Relaxed crystal structures

KNa3Mg4F12 (Pm), relaxed in r2SCAN:
{"group": "Pm", "cell": {"a": 5.443, "b": 7.767, "c": 5.497, "beta": 89.76}, "sites": [["K", "1a", 0.0016, 0, -0.001], ["Na", "1a", 0.4938, 0, 0.5127], ["Na", "1b", 0.4946, 0.5, 0.4518], ["Na", "1b", 0.9935, 0.5, 0.9432], ["Mg", "2c", 0.4943, 0.2544, 0.9816], ["Mg", "2c", 0.9965, 0.2537, 0.4776], ["F", "1a", 0.5315, 0, 0.9356], ["F", "1a", 0.9232, 0, 0.4902], ["F", "1b", 0.0687, 0.5, 0.4698], ["F", "1b", 0.4233, 0.5, 0.0281], ["F", "2c", 0.2068, 0.2441, 0.7672], ["F", "2c", 0.2954, 0.2051, 0.2788], ["F", "2c", 0.7058, 0.2968, 0.6908], ["F", "2c", 0.7894, 0.2825, 0.1862]]}

Na2LiAlF6 (P21/c), relaxed in r2SCAN:
{"group": "P2_1/c", "cell": {"a": 5.222, "b": 5.338, "c": 9.063, "beta": 125.05}, "sites": [["Na", "4e", 0.239, 0.0468, 0.7497], ["Li", "2a", 0, 0, 0], ["Al", "2d", 0.5, 0, 0.5], ["F", "4e", 0.1816, 0.1935, 0.4605], ["F", "4e", 0.2674, 0.7225, 0.457], ["F", "4e", 0.3432, 0.0217, 0.2636]]}
